Tetragonal Mg3CdAt8 from first principles

This crystal was derived from ZnAt2 (P42/nmc; itself a constructed crystal) by replacing Zn by Mg, then replacing 25% of the Mg by Cd in an ordered pattern.

How was it computed?
We optimised the atoms and lattice with plane-wave HSE06+D3 in VASP, keeping the symmetry. For comparison we relaxed it with r2SCAN+D3(BJ) (our DFT code) and the machine-learned potential PET-MAD-S 1.6+D3(BJ).

Computing times, on virtual CPUs of a shared AMD EPYC server
Method | k-points | One run
HSE06+D3 (VASP) | 2×2×2 | not given
r2SCAN+D3(BJ) (our DFT code) | 4×4×4 | 1.9 min on 2 CPUs
PET-MAD-S 1.6+D3(BJ) | n/a | under 1 s on 1 CPU
One run is the wall time to compute the 12-atom cell from scratch, at fixed geometry with those k-points, plus any analysis of its bands, orbitals and charges, which differs between methods. Semilocal runs correct the energies, forces and stresses of HSE06+D3 (VASP) for a coarse k-mesh, and a single run's time leaves them out.

Spin-orbit coupling splits the 6p bands of At by 2 eV or more, so the gaps, masses and densities of states of a method without it are rough. HSE06+D3 (VASP): In tests on layered crystals, this functional mostly had a layer's own lattice within 1%, but put the layers 2 to 3% too far apart. The HSE06+D3 k-mesh is coarse, which can put its gap about 0.1 eV off.

Where are the atoms?
{"space_group": "I-42m (No. 121)", "abc_angstrom": [6.288, 6.288, 27.245], "angles": [90, 90, 90], "sites": [["Cd", "2a", 0, 0, 0], ["Mg", "2b", 0, 0, 0.5], ["Mg", "4d", 0, 0.5, 0.25], ["At", "8i", 0.2504, 0.2504, 0.3146], ["At", "8i", 0.255, 0.255, 0.0662]]}

What is known of its stability?
At 0 K, HSE06+D3 finds no imaginary vibration at the zone centre.

What does the calculation predict?
Method | Band gap (eV) | Formation energy (eV/atom) | Volume per atom (Å³) | Bulk modulus (GPa)
HSE06+D3 | 2.74 | n/a | 44.89 | n/a
r2SCAN+D3(BJ) | 2.33 | −1.076 | 43.63 | n/a
PET-MAD-S 1.6+D3(BJ) | n/a | −0.941 | 42.26 | 13

In HSE06+D3 the gap is indirect; the valence edge is mainly At p; the conduction edge is mainly At p, At s and Cd s. rVV10 in our DFT code disagrees on the band gap, giving 1.46 eV. Local-orbital LDA in the program CP2K disagrees on the band gap, giving 1.47 eV.